Relaxed crystal structures

La2SnO (Cmcm), relaxed in r2SCAN+rVV10:
{"group": "Cmcm", "cell": {"a": 4.311, "b": 14.209, "c": 7.14}, "sites": [["La", "4a", 0, 0, 0], ["La", "4c", 0, 0.3071, 0.25], ["Sn", "4c", 0, 0.6257, 0.25], ["O", "4c", 0, 0.8859, 0.25]]}
